Relaxed crystal structures

Ba3Rh (P-31m), relaxed in r2SCAN+rVV10:
{"group": "P-31m", "cell": {"a": 7.719, "c": 7.458}, "sites": [["Ba", "6k", 0.3488, 0, 0.2268], ["Rh", "2c", "1/3", "2/3", 0]]}

RhSn3 (Cmce), relaxed in r2SCAN+rVV10:
{"group": "Cmce", "cell": {"a": 17.158, "b": 6.335, "c": 6.347}, "sites": [["Rh", "8d", 0.0837, 0, 0], ["Sn", "8f", 0, 0.1602, 0.3395], ["Sn", "16g", 0.168, 0.3235, 0.1772]]}

RhBi3 (Pnma), relaxed in r2SCAN+rVV10:
{"group": "Pnma", "cell": {"a": 8.806, "b": 4.343, "c": 11.271}, "sites": [["Rh", "4c", 0.1045, 0.25, 0.5172], ["Bi", "4c", 0.3124, 0.25, 0.8802], ["Bi", "4c", 0.4082, 0.25, 0.5832], ["Bi", "4c", 0.3981, 0.25, 0.1748]]}

RhBi3 (Pnma), relaxed in vdW-DF-cx:
{"group": "Pnma", "cell": {"a": 8.809, "b": 4.275, "c": 11.263}, "sites": [["Rh", "4c", 0.1022, 0.25, 0.5209], ["Bi", "4c", 0.3019, 0.25, 0.8853], ["Bi", "4c", 0.4023, 0.25, 0.5914], ["Bi", "4c", 0.4045, 0.25, 0.1814]]}

RhH3 (Cmcm), relaxed in r2SCAN+rVV10:
{"group": "Cmcm", "cell": {"a": 2.87, "b": 13.361, "c": 2.868}, "sites": [["Rh", "4c", 0, 0.1599, 0.25], ["H", "4c", 0, 0.7501, 0.25], ["H", "4c", 0, 0.913, 0.25], ["H", "4c", 0, 0.5875, 0.25]]}

RhH3 (Cmcm), relaxed in r2SCAN+rVV10:
{"group": "Cmcm", "cell": {"a": 2.75, "b": 8.223, "c": 5.119}, "sites": [["Rh", "4c", 0, 0.2234, 0.25], ["H", "4c", 0, 0.5939, 0.25], ["H", "8f", 0, 0.1567, 0.563]]}

RhH3 (Immm), relaxed in r2SCAN+rVV10:
{"group": "Immm", "cell": {"a": 2.821, "b": 8.877, "c": 4.251}, "sites": [["Rh", "4g", 0, 0.3362, 0], ["H", "4j", 0.5, 0, 0.2815], ["H", "8l", 0, 0.1556, 0.2384]]}

RhH3 (C2/m), relaxed in r2SCAN+rVV10:
{"group": "C2/m", "cell": {"a": 9.98, "b": 2.818, "c": 11.5, "beta": 92.26}, "sites": [["Rh", "4i", 0.1352, 0, 0.0516], ["Rh", "4i", 0.6826, 0, 0.2796], ["Rh", "4i", 0.9553, 0, 0.376], ["H", "4i", 0.9648, 0, 0.0741], ["H", "4i", 0.6773, 0, 0.9609], ["H", "4i", 0.5842, 0, 0.1346], ["H", "4i", 0.2345, 0, 0.1961], ["H", "4i", 0.8511, 0, 0.2551], ["H", "4i", 0.7925, 0, 0.407], ["H", "4i", 0.5004, 0, 0.2848], ["H", "4i", 0.144, 0, 0.3723], ["H", "4i", 0.4061, 0, 0.4477]]}

RhH3 (P-3m1), relaxed in r2SCAN+rVV10:
{"group": "P-3m1", "cell": {"a": 2.981, "c": 7.225}, "sites": [["Rh", "2d", "1/3", "2/3", 0.1858], ["H", "2d", "1/3", "2/3", 0.8993], ["H", "2c", 0, 0, 0.2744], ["H", "2d", "1/3", "2/3", 0.3991]]}

RhHg3 (Cmmm), relaxed in r2SCAN+rVV10:
{"group": "Cmmm", "cell": {"a": 4.441, "b": 16.988, "c": 4.53}, "sites": [["Rh", "4i", 0, 0.0902, 0], ["Hg", "2b", 0.5, 0, 0], ["Hg", "2d", 0, 0, 0.5], ["Hg", "4i", 0, 0.3153, 0], ["Hg", "4j", 0, 0.1796, 0.5]]}

Ca3Rh (C2/m), relaxed in vdW-DF-cx:
{"group": "C2/m", "cell": {"a": 6.852, "b": 12.113, "c": 6.653, "beta": 109.62}, "sites": [["Rh", "4g", 0, 0.1701, 0], ["Ca", "4i", 0.2372, 0, 0.2343], ["Ca", "8j", 0.2478, 0.3317, 0.2456]]}

Sr3Rh (C2/m), relaxed in vdW-DF-cx:
{"group": "C2/m", "cell": {"a": 7.386, "b": 12.799, "c": 7.17, "beta": 109.77}, "sites": [["Rh", "4g", 0, 0.1673, 0], ["Sr", "4i", 0.2348, 0, 0.2367], ["Sr", "8j", 0.25, 0.3284, 0.2379]]}

Sr3Rh (C2/m), relaxed in r2SCAN+rVV10:
{"group": "C2/m", "cell": {"a": 7.456, "b": 12.934, "c": 7.317, "beta": 109.8}, "sites": [["Rh", "4g", 0, 0.1667, 0], ["Sr", "4i", 0.2312, 0, 0.2358], ["Sr", "8j", 0.2505, 0.3267, 0.2338]]}
